Relaxed structures from a DFT study of interstitial H near the interface of pseudomorphic Al0.5Ga0.5N on GaN(0001)

They can include metastable forms and reference structures, such as a clean host or a free molecule. Learned potentials proposed many of the starting structures, and made any amorphous part.

A periodic cell (Al40Ga120HN160, charge -1), relaxed in r2SCAN:
321
Lattice="12.7344 0 0 0 11.0283 0 0 0 25.6158" pbc="T T T"
N 0.003 1.846 0.731
N 3.179 1.815 0.656
N 6.361 1.846 0.731
N 9.546 1.844 0.684
N 1.587 4.595 0.659
N 4.772 4.598 0.704
N 7.949 4.596 0.685
N 11.146 4.598 0.731
N 3.182 7.352 0.703
N 6.381 7.364 0.655
N 9.55 7.36 0.724
N 12.712 7.363 0.654
N 1.593 10.102 0.727
N 4.768 10.101 0.681
N 7.959 10.12 0.726
N 11.137 10.118 0.68
Ga 4.764 0.909 1.343
Ga 11.137 0.926 1.346
Ga 3.175 3.656 1.312
Ga 9.542 3.681 1.348
Ga 1.57 6.439 1.311
Ga 4.791 6.445 1.323
Ga 7.951 6.435 1.34
Ga 6.361 9.189 1.34
Ga 12.724 9.188 1.34
Ga 1.597 0.916 1.355
Ga 7.959 0.933 1.358
Ga 0.019 3.69 1.377
Ga 6.353 3.69 1.377
Ga 11.145 6.441 1.352
Ga 3.186 9.174 1.375
Ga 9.553 9.2 1.354
N 3.179 3.587 3.227
N 1.514 6.475 3.226
N 4.848 6.477 3.234
N 1.583 0.895 3.307
N 4.777 0.893 3.299
N 7.956 0.937 3.31
N 11.139 0.935 3.302
N 0.034 3.699 3.325
N 6.33 3.699 3.325
N 9.546 3.687 3.304
N 7.969 6.436 3.296
N 11.127 6.438 3.304
N 3.182 9.146 3.324
N 6.377 9.203 3.296
N 9.55 9.202 3.307
N 12.715 9.203 3.296
Ga 3.181 1.812 3.922
Ga 0.011 1.857 3.934
Ga 6.348 1.857 3.934
Ga 9.548 1.852 3.939
Ga 7.936 4.598 3.937
Ga 11.159 4.597 3.934
Ga 6.383 7.364 3.922
Ga 9.547 7.356 3.934
Ga 12.715 7.363 3.923
Ga 1.597 10.083 3.934
Ga 4.764 10.084 3.938
Ga 7.955 10.125 3.934
Ga 11.14 10.126 3.937
Ga 1.697 4.657 3.969
Ga 4.663 4.657 3.966
Ga 3.18 7.228 3.965
H 3.179 5.513 4.598
N 3.181 1.843 5.891
N 6.371 1.835 5.897
N 9.548 1.839 5.9
N 12.723 1.835 5.897
N 7.963 4.597 5.899
N 11.132 4.597 5.897
N -0.001 7.353 5.891
N 6.362 7.353 5.891
N 9.547 7.354 5.896
N 1.584 10.119 5.899
N 4.776 10.12 5.901
N 7.957 10.108 5.895
N 11.138 10.109 5.897
N 1.547 4.573 5.953
N 4.813 4.573 5.952
N 3.18 7.402 5.951
Ga 1.587 0.928 6.521
Ga 4.774 0.929 6.521
Ga 7.956 0.917 6.525
Ga 11.139 0.917 6.525
Ga 3.18 3.69 6.526
Ga 6.383 3.668 6.542
Ga 9.548 3.681 6.524
Ga 12.711 3.667 6.542
Ga 1.599 6.429 6.526
Ga 4.762 6.429 6.526
Ga 7.952 6.434 6.522
Ga 11.143 6.434 6.522
Ga 0.001 9.19 6.522
Ga 3.18 9.215 6.542
Ga 6.36 9.19 6.522
Ga 9.547 9.189 6.523
N 1.586 0.924 8.489
N 4.774 0.924 8.487
N 7.957 0.918 8.49
N 11.137 0.918 8.488
N 3.18 3.676 8.496
N 6.375 3.672 8.508
N 9.547 3.677 8.488
N 12.719 3.672 8.508
N 1.586 6.437 8.496
N 4.774 6.436 8.498
N 7.955 6.435 8.486
N 11.139 6.434 8.489
N 3.179 9.206 8.508
N 6.364 9.192 8.486
N 9.547 9.19 8.488
N 12.731 9.192 8.486
Ga 3.181 1.841 9.115
Ga 6.365 1.836 9.122
Ga 9.548 1.84 9.114
Ga 12.727 1.836 9.122
Ga 1.586 4.596 9.11
Ga 4.774 4.594 9.113
Ga 7.96 4.598 9.12
Ga 11.134 4.597 9.123
Ga 3.179 7.358 9.113
Ga 6.364 7.354 9.115
Ga 9.546 7.352 9.114
Ga 12.732 7.354 9.114
Ga 1.585 10.116 9.121
Ga 4.775 10.117 9.118
Ga 7.954 10.108 9.116
Ga 11.14 10.11 9.113
N 3.182 1.839 11.077
N 6.362 1.836 11.085
N 9.549 1.841 11.075
N 12.727 1.836 11.085
N 1.589 4.598 11.076
N 4.77 4.595 11.081
N 7.96 4.599 11.08
N 11.134 4.597 11.086
N 3.177 7.354 11.081
N 6.367 7.356 11.076
N 9.545 7.353 11.079
N 12.731 7.356 11.076
N 1.583 10.111 11.085
N 4.776 10.114 11.079
N 7.954 10.109 11.08
N 11.14 10.112 11.074
Ga 1.589 0.922 11.705
Ga 4.769 0.92 11.716
Ga 7.957 0.92 11.704
Ga 11.136 0.918 11.714
Ga 3.178 3.677 11.71
Ga 6.365 3.679 11.701
Ga 9.545 3.676 11.716
Ga 12.732 3.679 11.701
Ga 1.586 6.434 11.71
Ga 4.772 6.436 11.7
Ga 7.954 6.435 11.714
Ga 11.139 6.437 11.704
Ga 3.181 9.193 11.7
Ga 6.362 9.191 11.714
Ga 9.548 9.192 11.702
Ga 12.728 9.191 11.714
N 1.62 0.94 13.661
N 4.741 0.903 13.685
N 7.988 0.939 13.66
N 11.107 0.902 13.684
N 0.028 3.696 13.659
N 3.149 3.66 13.682
N 6.396 3.696 13.659
N 9.516 3.659 13.685
N 1.557 6.417 13.682
N 7.925 6.418 13.684
N 4.804 6.454 13.658
N 11.17 6.454 13.66
N 3.212 9.211 13.658
N 6.333 9.174 13.684
N 9.579 9.21 13.658
N 12.699 9.174 13.684
Al 3.18 1.841 14.261
Ga 6.365 1.841 14.272
Al 9.548 1.84 14.262
Ga 12.732 1.841 14.272
Al 1.589 4.597 14.259
Ga 4.773 4.598 14.271
Al 7.956 4.597 14.261
Ga 11.14 4.598 14.272
Ga 3.181 7.355 14.27
Al 6.364 7.354 14.26
Ga 9.549 7.355 14.273
Al 12.731 7.354 14.26
Ga 1.59 10.112 14.272
Al 4.772 10.111 14.26
Ga 7.957 10.112 14.273
Al 11.139 10.111 14.261
N 3.147 1.821 16.157
N 9.514 1.821 16.157
N 0.026 1.857 16.232
N 6.394 1.857 16.232
N 1.555 4.578 16.155
N 4.802 4.614 16.231
N 7.923 4.578 16.157
N 11.169 4.615 16.232
N 6.331 7.335 16.156
N 12.698 7.335 16.156
N 3.21 7.371 16.23
N 9.577 7.372 16.233
N 1.618 10.129 16.232
N 4.739 10.092 16.156
N 7.986 10.129 16.232
N 11.106 10.092 16.157
Al 1.593 0.924 16.795
Ga 4.764 0.917 16.8
Al 7.96 0.924 16.797
Ga 11.131 0.917 16.801
Al 0.001 3.681 16.795
Ga 3.172 3.674 16.8
Al 6.368 3.681 16.795
Ga 9.54 3.674 16.801
Ga 1.581 6.431 16.799
Al 4.776 6.438 16.795
Ga 7.948 6.431 16.8
Al 11.143 6.438 16.796
Al 3.185 9.195 16.794
Ga 6.356 9.188 16.8
Al 9.552 9.195 16.797
Ga 12.723 9.188 16.8
N 1.623 0.942 18.687
N 7.992 0.942 18.689
N 0.031 3.699 18.688
N 6.4 3.699 18.688
N 4.808 6.456 18.687
N 11.174 6.456 18.688
N 3.216 9.213 18.686
N 9.583 9.213 18.689
N 4.74 0.903 18.757
N 11.107 0.903 18.759
N 3.148 3.659 18.758
N 9.515 3.659 18.758
N 1.556 6.417 18.757
N 7.924 6.417 18.758
N 6.333 9.174 18.758
N 12.698 9.174 18.758
Ga 0.004 1.845 19.331
Al 3.176 1.837 19.329
Ga 6.372 1.845 19.331
Al 9.543 1.838 19.332
Al 1.583 4.594 19.328
Ga 4.78 4.601 19.329
Al 7.952 4.594 19.329
Ga 11.146 4.601 19.331
Ga 3.188 7.359 19.329
Al 6.36 7.352 19.329
Ga 9.555 7.36 19.331
Al 12.726 7.352 19.329
Ga 1.596 10.116 19.329
Al 4.768 10.109 19.327
Ga 7.964 10.117 19.332
Al 11.134 10.11 19.331
N 3.145 1.817 21.218
N 9.512 1.821 21.222
N 1.552 4.576 21.216
N 7.921 4.576 21.218
N 6.33 7.335 21.217
N 12.694 7.335 21.217
N 4.737 10.091 21.215
N 11.103 10.093 21.22
N 0.028 1.858 21.288
N 6.396 1.858 21.288
N 4.805 4.615 21.286
N 11.17 4.615 21.288
N 3.212 7.373 21.285
N 9.579 7.374 21.288
N 1.62 10.129 21.285
N 7.988 10.132 21.29
Al 1.591 0.922 21.863
Ga 4.765 0.914 21.863
Al 7.961 0.926 21.868
Ga 11.13 0.918 21.867
Al 0 3.68 21.863
Ga 3.171 3.672 21.859
Al 6.37 3.68 21.863
Ga 9.539 3.674 21.868
Ga 1.579 6.43 21.859
Al 4.778 6.438 21.859
Ga 7.948 6.429 21.862
Al 11.142 6.437 21.862
Al 3.185 9.196 21.86
Ga 6.355 9.189 21.861
Al 9.552 9.196 21.866
Ga 12.722 9.19 21.862
N 4.812 6.458 23.746
N 3.217 9.216 23.748
N 1.62 0.938 23.751
N 4.742 0.898 23.814
N 7.992 0.945 23.759
N 11.105 0.905 23.822
N 0.03 3.698 23.751
N 3.146 3.654 23.809
N 6.403 3.698 23.751
N 9.514 3.66 23.823
N 1.552 6.416 23.809
N 7.925 6.413 23.814
N 11.172 6.454 23.75
N 6.331 9.177 23.813
N 9.584 9.215 23.756
N 12.695 9.177 23.813
Ga 0.004 1.846 24.4
Al 3.177 1.83 24.389
Ga 6.368 1.846 24.4
Al 9.545 1.841 24.405
Al 1.585 4.594 24.391
Ga 4.779 4.599 24.384
Al 7.951 4.595 24.406
Ga 11.148 4.6 24.4
Ga 3.186 7.359 24.383
Al 6.367 7.356 24.387
Ga 9.553 7.358 24.393
Al 12.722 7.356 24.387
Ga 1.596 10.112 24.397
Al 4.768 10.107 24.403
Ga 7.961 10.118 24.395
Al 11.137 10.113 24.402

A periodic cell (Al40Ga120HN160, charge -1), relaxed in r2SCAN:
321
Lattice="12.7344 0 0 0 11.0283 0 0 0 25.6158" pbc="T T T"
N 0.003 1.826 0.729
N 3.178 1.825 0.682
N 6.369 1.844 0.728
N 9.546 1.842 0.682
N 1.588 4.567 0.658
N 4.771 4.598 0.733
N 7.956 4.597 0.685
N 11.147 4.598 0.733
N 6.359 7.348 0.686
N 9.556 7.35 0.733
N 12.732 7.347 0.66
N 3.182 7.35 0.706
N 1.592 10.104 0.704
N 4.79 10.116 0.656
N 7.959 10.112 0.725
N 11.121 10.116 0.656
Ga 4.771 0.913 1.341
Ga 11.133 0.913 1.341
Ga 3.174 3.661 1.344
Ga 9.547 3.679 1.347
Ga 1.584 6.409 1.313
Ga 7.952 6.434 1.35
Ga 3.201 9.198 1.324
Ga 6.36 9.187 1.341
Ga 12.714 9.191 1.312
Ga 1.596 0.898 1.376
Ga 7.963 0.924 1.355
Ga 0.006 3.668 1.357
Ga 6.368 3.685 1.359
Ga 4.762 6.443 1.378
Ga 11.164 6.443 1.379
Ga 9.555 9.193 1.354
N 1.588 6.339 3.228
N 3.257 9.229 3.236
N 12.657 9.227 3.227
N 1.592 0.87 3.325
N 4.787 0.927 3.298
N 7.959 0.926 3.309
N 11.124 0.927 3.298
N 3.187 3.645 3.3
N 12.727 3.647 3.308
N 6.365 3.69 3.311
N 9.549 3.688 3.304
N 7.955 6.439 3.306
N 4.741 6.451 3.326
N 11.178 6.451 3.327
N 6.379 9.188 3.298
N 9.536 9.191 3.305
Ga 0.006 1.807 3.936
Ga 3.174 1.808 3.939
Ga 6.365 1.849 3.935
Ga 9.55 1.85 3.938
Ga 1.591 4.564 3.923
Ga 4.758 4.609 3.935
Ga 7.958 4.605 3.941
Ga 11.155 4.61 3.935
Ga 9.569 7.349 3.935
Ga 6.346 7.35 3.938
Ga 4.793 10.116 3.924
Ga 7.957 10.109 3.936
Ga 11.124 10.116 3.924
Ga 0.107 7.41 3.971
Ga 3.074 7.408 3.967
Ga 1.589 9.98 3.967
H 1.588 8.266 4.599
N 3.186 1.844 5.902
N 6.367 1.833 5.897
N 9.548 1.833 5.899
N 12.728 1.844 5.9
N 1.59 4.596 5.893
N 4.781 4.587 5.899
N 7.957 4.592 5.901
N 11.132 4.587 5.899
N 6.372 7.35 5.901
N 9.542 7.349 5.899
N 4.772 10.106 5.892
N 7.957 10.106 5.897
N 11.143 10.106 5.892
N 3.222 7.326 5.952
N 12.691 7.326 5.955
N 1.59 10.154 5.953
Ga 1.589 0.939 6.543
Ga 4.77 0.914 6.524
Ga 7.957 0.913 6.525
Ga 11.145 0.914 6.524
Ga 3.183 3.681 6.523
Ga 6.365 3.669 6.526
Ga 9.548 3.669 6.526
Ga 12.731 3.681 6.523
Ga 1.59 6.442 6.528
Ga 4.792 6.42 6.543
Ga 7.957 6.433 6.526
Ga 11.121 6.42 6.543
Ga 0.008 9.182 6.528
Ga 3.171 9.182 6.528
Ga 6.361 9.187 6.524
Ga 9.553 9.186 6.523
N 1.589 0.93 8.51
N 4.774 0.917 8.488
N 7.956 0.914 8.489
N 11.14 0.917 8.488
N 3.183 3.677 8.489
N 6.366 3.67 8.491
N 9.547 3.671 8.489
N 12.73 3.676 8.491
N 1.59 6.429 8.497
N 4.784 6.424 8.51
N 7.957 6.43 8.49
N 11.128 6.424 8.51
N 3.183 9.189 8.499
N 6.365 9.187 8.488
N 9.548 9.187 8.49
N 12.73 9.189 8.497
Ga 3.185 1.841 9.12
Ga 6.364 1.833 9.117
Ga 9.549 1.834 9.114
Ga 12.728 1.84 9.122
Ga 1.591 4.594 9.116
Ga 4.775 4.589 9.124
Ga 7.958 4.593 9.116
Ga 11.137 4.589 9.124
Ga 3.183 7.347 9.114
Ga 9.544 7.349 9.124
Ga 12.73 7.348 9.112
Ga 6.369 7.35 9.122
Ga 1.589 10.11 9.114
Ga 4.774 10.107 9.116
Ga 7.956 10.104 9.116
Ga 11.142 10.107 9.116
N 3.186 1.838 11.081
N 6.363 1.833 11.081
N 9.55 1.836 11.076
N 12.727 1.835 11.086
N 1.592 4.592 11.079
N 4.772 4.589 11.087
N 7.959 4.593 11.077
N 11.137 4.589 11.087
N -0.001 7.35 11.077
N 3.18 7.347 11.083
N 9.544 7.349 11.087
N 6.369 7.352 11.082
N 1.587 10.106 11.083
N 4.777 10.108 11.078
N 7.954 10.105 11.081
N 11.141 10.108 11.078
Ga 1.591 0.917 11.702
Ga 4.772 0.915 11.716
Ga 7.958 0.916 11.703
Ga 11.137 0.915 11.716
Ga -0.001 3.674 11.707
Ga 3.179 3.672 11.717
Ga 6.367 3.673 11.705
Ga 9.546 3.671 11.716
Ga 1.587 6.43 11.712
Ga 4.775 6.431 11.703
Ga 7.955 6.429 11.718
Ga 11.141 6.431 11.703
Ga 3.182 9.188 11.701
Ga 6.363 9.187 11.716
Ga 9.549 9.189 11.705
Ga 12.73 9.186 11.711
N 1.622 0.935 13.66
N 4.743 0.898 13.685
N 7.989 0.935 13.66
N 11.109 0.898 13.685
N 0.03 3.692 13.663
N 3.151 3.656 13.687
N 6.397 3.691 13.661
N 9.517 3.655 13.685
N 1.559 6.412 13.684
N 4.806 6.449 13.661
N 7.926 6.412 13.687
N 11.172 6.449 13.661
N 3.214 9.206 13.659
N 6.335 9.17 13.685
N 9.58 9.206 13.662
N 12.701 9.17 13.683
Ga -0.001 1.836 14.274
Al 3.182 1.836 14.262
Ga 6.367 1.836 14.275
Al 9.549 1.835 14.263
Al 1.59 4.593 14.262
Ga 4.775 4.593 14.274
Al 7.957 4.592 14.264
Ga 11.141 4.593 14.274
Al 6.365 7.35 14.262
Al 12.733 7.35 14.261
Ga 3.183 7.35 14.272
Ga 9.55 7.35 14.274
Ga 1.591 10.107 14.272
Al 4.774 10.107 14.262
Ga 7.958 10.108 14.275
Al 11.141 10.107 14.262
N 3.149 1.816 16.158
N 9.515 1.816 16.158
N 0.028 1.853 16.233
N 6.396 1.853 16.234
N 1.557 4.574 16.158
N 4.804 4.61 16.233
N 7.924 4.573 16.159
N 11.17 4.61 16.233
N 6.333 7.331 16.158
N 12.699 7.33 16.157
N 3.212 7.367 16.233
N 9.578 7.367 16.233
N 1.62 10.124 16.232
N 4.741 10.088 16.158
N 7.987 10.124 16.234
N 11.108 10.088 16.158
Al 1.594 0.919 16.796
Ga 4.766 0.912 16.802
Al 7.962 0.919 16.799
Ga 11.133 0.912 16.802
Al 0.002 3.676 16.797
Ga 3.174 3.669 16.801
Al 6.37 3.676 16.798
Ga 9.541 3.669 16.803
Ga 1.582 6.426 16.801
Al 4.778 6.433 16.797
Ga 7.949 6.426 16.802
Al 11.145 6.433 16.797
Al 3.186 9.19 16.796
Ga 6.357 9.183 16.802
Al 9.553 9.19 16.797
Ga 12.725 9.183 16.801
N 1.625 0.937 18.688
N 7.992 0.938 18.691
N 0.033 3.694 18.689
N 6.401 3.694 18.691
N 4.809 6.451 18.689
N 11.175 6.451 18.689
N 3.217 9.208 18.689
N 9.584 9.208 18.69
N 4.742 0.898 18.759
N 11.108 0.898 18.759
N 3.15 3.655 18.759
N 9.516 3.655 18.761
N 1.558 6.412 18.759
N 7.925 6.412 18.76
N 6.334 9.169 18.76
N 12.7 9.169 18.759
Ga 0.006 1.84 19.331
Al 3.178 1.833 19.329
Ga 6.374 1.841 19.334
Al 9.544 1.834 19.332
Al 1.586 4.589 19.331
Ga 4.782 4.597 19.333
Al 7.953 4.59 19.334
Ga 11.148 4.597 19.332
Al 6.362 7.346 19.331
Al 12.728 7.347 19.33
Ga 3.19 7.354 19.331
Ga 9.556 7.354 19.332
Ga 1.598 10.111 19.33
Al 4.77 10.104 19.33
Ga 7.965 10.112 19.332
Al 11.136 10.104 19.33
N 3.147 1.815 21.216
N 9.512 1.817 21.221
N 1.555 4.569 21.219
N 7.922 4.573 21.223
N 6.331 7.328 21.219
N 12.696 7.328 21.218
N 4.74 10.087 21.219
N 11.104 10.087 21.219
N 0.03 1.853 21.287
N 6.398 1.856 21.291
N 4.806 4.61 21.29
N 11.172 4.61 21.289
N 3.215 7.367 21.288
N 9.579 7.367 21.289
N 1.622 10.125 21.287
N 7.989 10.127 21.29
Al 1.595 0.92 21.862
Ga 4.765 0.913 21.863
Al 7.962 0.92 21.867
Ga 11.132 0.914 21.863
Al 0.001 3.675 21.864
Ga 3.175 3.667 21.864
Al 6.37 3.678 21.869
Ga 9.54 3.67 21.869
Ga 1.581 6.424 21.861
Al 4.78 6.433 21.864
Ga 7.948 6.426 21.87
Al 11.144 6.433 21.864
Al 3.188 9.191 21.861
Ga 6.358 9.181 21.863
Al 9.552 9.189 21.864
Ga 12.723 9.183 21.86
N 1.627 0.94 23.75
N 3.221 9.21 23.748
N 4.741 0.901 23.815
N 7.994 0.939 23.758
N 11.105 0.901 23.814
N 3.152 3.65 23.816
N 0.03 3.691 23.753
N 6.402 3.698 23.761
N 9.515 3.657 23.823
N 1.556 6.406 23.811
N 7.923 6.412 23.824
N 11.175 6.45 23.753
N 4.813 6.45 23.753
N 6.335 9.165 23.815
N 9.581 9.206 23.752
N 12.695 9.169 23.81
Ga 0.006 1.836 24.398
Al 3.178 1.831 24.404
Ga 6.371 1.842 24.397
Al 9.546 1.837 24.404
Al 1.587 4.582 24.391
Ga 4.777 4.598 24.401
Al 7.954 4.594 24.407
Ga 11.149 4.598 24.401
Al 6.361 7.347 24.407
Al 12.729 7.346 24.392
Ga 3.189 7.352 24.385
Ga 9.557 7.352 24.401
Ga 1.596 10.111 24.384
Al 4.777 10.108 24.389
Ga 7.963 10.11 24.395
Al 11.132 10.108 24.389

A periodic cell (Al40Ga120HN160, charge -1), relaxed in r2SCAN:
321
Lattice="12.7344 0 0 0 11.0283 0 0 0 25.6158" pbc="T T T"
N 3.182 1.841 0.681
N 6.366 1.843 0.727
N 9.55 1.823 0.682
N 12.732 1.825 0.728
N 1.584 4.595 0.686
N 4.775 4.598 0.73
N 7.96 4.595 0.685
N 11.143 4.569 0.702
N 3.179 7.348 0.732
N 6.369 7.347 0.685
N 9.553 7.349 0.706
N 12.731 7.346 0.66
N 1.609 10.116 0.7
N 4.772 10.108 0.678
N 7.942 10.116 0.7
N 11.139 10.102 0.659
Ga 4.768 0.916 1.342
Ga 3.174 3.677 1.346
Ga 9.546 3.66 1.343
Ga 11.147 6.414 1.325
Ga 0.006 9.19 1.312
Ga 6.36 9.185 1.34
Ga 9.542 9.197 1.324
Ga 1.598 0.918 1.352
Ga 7.961 0.918 1.352
Ga 11.135 0.891 1.364
Ga 0.002 3.667 1.356
Ga 6.374 3.684 1.358
Ga 1.568 6.435 1.365
Ga 4.779 6.439 1.361
Ga 7.968 6.435 1.365
Ga 3.187 9.192 1.352
N 11.143 6.34 3.237
N 0.07 9.226 3.227
N 9.477 9.229 3.235
N 1.606 0.928 3.304
N 4.771 0.923 3.3
N 7.944 0.928 3.304
N 11.139 0.867 3.318
N 0.007 3.646 3.307
N 9.54 3.644 3.299
N 3.178 3.686 3.303
N 6.369 3.688 3.31
N 1.553 6.448 3.318
N 4.775 6.44 3.312
N 7.99 6.448 3.318
N 3.198 9.189 3.304
N 6.349 9.187 3.296
Ga 3.183 1.849 3.938
Ga 6.364 1.848 3.934
Ga 9.559 1.807 3.938
Ga 12.723 1.806 3.935
Ga 1.576 4.609 3.938
Ga 4.773 4.603 3.936
Ga 7.973 4.609 3.938
Ga 11.14 4.562 3.92
Ga 3.16 7.348 3.934
Ga 6.386 7.349 3.937
Ga 1.607 10.114 3.919
Ga 4.774 10.109 3.938
Ga 7.938 10.114 3.92
Ga 9.656 7.408 3.968
Ga 12.626 7.409 3.97
Ga 11.142 9.978 3.971
H 11.142 8.266 4.604
N 0.002 1.843 5.899
N 3.183 1.832 5.898
N 6.363 1.831 5.896
N 9.545 1.843 5.901
N 1.598 4.586 5.9
N 4.773 4.59 5.898
N 7.949 4.586 5.9
N 11.14 4.594 5.89
N 3.188 7.348 5.898
N 6.359 7.349 5.899
N 1.587 10.104 5.889
N 4.773 10.105 5.898
N 7.958 10.104 5.89
N 0.04 7.324 5.954
N 9.507 7.324 5.952
N 11.14 10.154 5.955
Ga 1.585 0.912 6.523
Ga 4.773 0.913 6.524
Ga 7.96 0.912 6.523
Ga 11.141 0.939 6.543
Ga -0.001 3.68 6.522
Ga 3.183 3.668 6.525
Ga 6.364 3.668 6.525
Ga 9.547 3.68 6.522
Ga 1.61 6.419 6.543
Ga 4.773 6.431 6.525
Ga 7.938 6.419 6.543
Ga 11.14 6.44 6.527
Ga 3.176 9.185 6.523
Ga 6.369 9.185 6.523
Ga 9.558 9.181 6.527
Ga 12.722 9.181 6.527
N 1.589 0.915 8.489
N 4.773 0.913 8.486
N 7.956 0.915 8.489
N 11.14 0.929 8.507
N -0.001 3.675 8.49
N 3.183 3.669 8.488
N 6.363 3.669 8.49
N 9.546 3.675 8.488
N 1.601 6.423 8.507
N 4.773 6.428 8.491
N 7.945 6.423 8.507
N 11.14 6.427 8.499
N 0 9.188 8.496
N 3.181 9.185 8.489
N 6.365 9.186 8.487
N 9.546 9.188 8.499
Ga -0.001 1.839 9.122
Ga 3.182 1.832 9.114
Ga 6.363 1.831 9.116
Ga 9.547 1.84 9.119
Ga 1.593 4.589 9.121
Ga 4.772 4.59 9.117
Ga 7.955 4.589 9.121
Ga 11.139 4.591 9.118
Ga 0.002 7.347 9.111
Ga 3.184 7.348 9.123
Ga 6.362 7.349 9.121
Ga 9.544 7.346 9.114
Ga 1.588 10.104 9.118
Ga 4.774 10.104 9.113
Ga 7.956 10.104 9.118
Ga 11.141 10.111 9.111
N 3.184 1.834 11.075
N 6.361 1.832 11.08
N 9.548 1.837 11.08
N 12.732 1.834 11.085
N 1.592 4.59 11.081
N 4.77 4.589 11.082
N 7.957 4.59 11.081
N 11.138 4.588 11.084
N 0.001 7.349 11.076
N 3.181 7.348 11.086
N 9.545 7.346 11.082
N 6.364 7.351 11.081
N 1.588 10.104 11.083
N 4.775 10.106 11.074
N 7.952 10.104 11.083
N 11.142 10.107 11.076
Ga 1.591 0.915 11.704
Ga 4.771 0.913 11.713
Ga 7.957 0.916 11.704
Ga 11.138 0.914 11.712
Ga 3.18 3.669 11.715
Ga 6.365 3.672 11.704
Ga 9.546 3.671 11.717
Ga 12.733 3.673 11.706
Ga 1.587 6.428 11.713
Ga 4.774 6.429 11.706
Ga 7.954 6.428 11.713
Ga 11.141 6.43 11.7
Ga 3.183 9.188 11.705
Ga 6.362 9.186 11.715
Ga 9.55 9.187 11.7
Ga 12.729 9.185 11.711
N 1.622 0.933 13.661
N 4.742 0.897 13.683
N 7.987 0.933 13.661
N 11.109 0.897 13.683
N 0.029 3.691 13.662
N 3.151 3.653 13.684
N 6.396 3.69 13.66
N 9.517 3.654 13.686
N 1.559 6.411 13.684
N 4.805 6.447 13.662
N 7.925 6.411 13.684
N 11.172 6.448 13.659
N 3.213 9.205 13.661
N 6.333 9.169 13.685
N 9.58 9.205 13.659
N 12.701 9.168 13.682
Al 3.182 1.834 14.262
Ga 6.366 1.834 14.274
Al 9.549 1.834 14.261
Ga 12.733 1.835 14.273
Al 1.59 4.591 14.261
Ga 4.774 4.591 14.274
Al 7.956 4.591 14.261
Ga 11.141 4.593 14.273
Ga 3.182 7.349 14.273
Al 6.365 7.348 14.262
Ga 9.55 7.349 14.271
Al 12.732 7.348 14.26
Ga 1.59 10.106 14.273
Al 4.773 10.106 14.262
Ga 7.958 10.106 14.273
Al 11.14 10.105 14.259
N 3.149 1.815 16.158
N 9.515 1.815 16.157
N 0.028 1.851 16.232
N 6.394 1.851 16.233
N 1.557 4.572 16.157
N 4.803 4.608 16.233
N 7.923 4.572 16.157
N 11.17 4.608 16.233
N 6.332 7.329 16.157
N 12.699 7.329 16.156
N 3.211 7.365 16.233
N 9.578 7.365 16.232
N 1.619 10.123 16.233
N 4.74 10.086 16.158
N 7.986 10.123 16.232
N 11.107 10.086 16.156
Al 1.594 0.918 16.797
Ga 4.765 0.911 16.802
Al 7.961 0.918 16.796
Ga 11.132 0.91 16.8
Al 0.002 3.675 16.796
Ga 3.174 3.668 16.802
Al 6.369 3.675 16.797
Ga 9.54 3.668 16.801
Ga 1.582 6.425 16.801
Al 4.777 6.432 16.797
Ga 7.949 6.425 16.801
Al 11.145 6.432 16.796
Al 3.186 9.189 16.797
Ga 6.357 9.182 16.801
Al 9.553 9.189 16.796
Ga 12.724 9.182 16.8
N 1.626 0.936 18.689
N 7.991 0.936 18.689
N 0.033 3.693 18.688
N 6.399 3.693 18.69
N 4.808 6.449 18.689
N 11.175 6.449 18.688
N 3.217 9.206 18.689
N 9.583 9.207 18.688
N 4.741 0.897 18.76
N 11.108 0.897 18.757
N 3.15 3.654 18.76
N 9.516 3.654 18.758
N 1.558 6.41 18.758
N 7.924 6.41 18.758
N 6.332 9.167 18.759
N 12.7 9.168 18.758
Ga 0.006 1.839 19.33
Al 3.178 1.832 19.331
Ga 6.372 1.839 19.333
Al 9.544 1.831 19.328
Al 1.586 4.588 19.33
Ga 4.781 4.596 19.334
Al 7.952 4.588 19.33
Ga 11.148 4.595 19.331
Al 6.36 7.345 19.33
Al 12.728 7.345 19.329
Ga 3.19 7.352 19.332
Ga 9.556 7.352 19.33
Ga 1.598 10.11 19.331
Al 4.769 10.103 19.33
Ga 7.964 10.11 19.331
Al 11.136 10.103 19.328
N 3.147 1.815 21.22
N 9.513 1.813 21.216
N 1.555 4.57 21.218
N 7.92 4.57 21.219
N 6.328 7.327 21.219
N 12.698 7.327 21.217
N 4.738 10.086 21.218
N 11.105 10.085 21.216
N 0.03 1.852 21.286
N 6.396 1.854 21.291
N 4.805 4.61 21.293
N 11.172 4.607 21.289
N 3.214 7.366 21.288
N 9.579 7.365 21.287
N 1.623 10.124 21.288
N 7.987 10.124 21.288
Al 1.595 0.92 21.863
Ga 4.764 0.911 21.866
Al 7.961 0.92 21.863
Ga 11.132 0.911 21.861
Al 0.005 3.673 21.864
Ga 3.172 3.668 21.868
Al 6.37 3.676 21.868
Ga 9.537 3.665 21.864
Ga 1.582 6.423 21.863
Al 4.778 6.433 21.869
Ga 7.947 6.423 21.864
Al 11.145 6.431 21.861
Al 3.188 9.188 21.863
Ga 6.354 9.18 21.863
Al 9.553 9.189 21.86
Ga 12.724 9.181 21.859
N 11.177 6.446 23.748
N 9.583 9.208 23.747
N 1.628 0.941 23.751
N 4.739 0.897 23.82
N 7.992 0.941 23.751
N 11.106 0.897 23.812
N 9.51 3.649 23.816
N 0.039 3.689 23.753
N 3.148 3.655 23.823
N 6.401 3.696 23.759
N 1.558 6.408 23.815
N 7.92 6.408 23.815
N 4.809 6.452 23.76
N 3.222 9.204 23.751
N 6.327 9.164 23.814
N 12.701 9.167 23.809
Ga 0.002 1.834 24.398
Al 3.179 1.835 24.403
Ga 6.371 1.84 24.396
Al 9.547 1.829 24.403
Al 1.585 4.591 24.407
Ga 4.779 4.597 24.399
Al 7.955 4.592 24.406
Ga 11.146 4.586 24.383
Al 6.364 7.346 24.406
Al 12.73 7.345 24.392
Ga 3.184 7.351 24.4
Ga 9.553 7.35 24.385
Ga 1.601 10.112 24.38
Al 4.771 10.104 24.4
Ga 7.957 10.112 24.381
Al 11.138 10.104 24.39
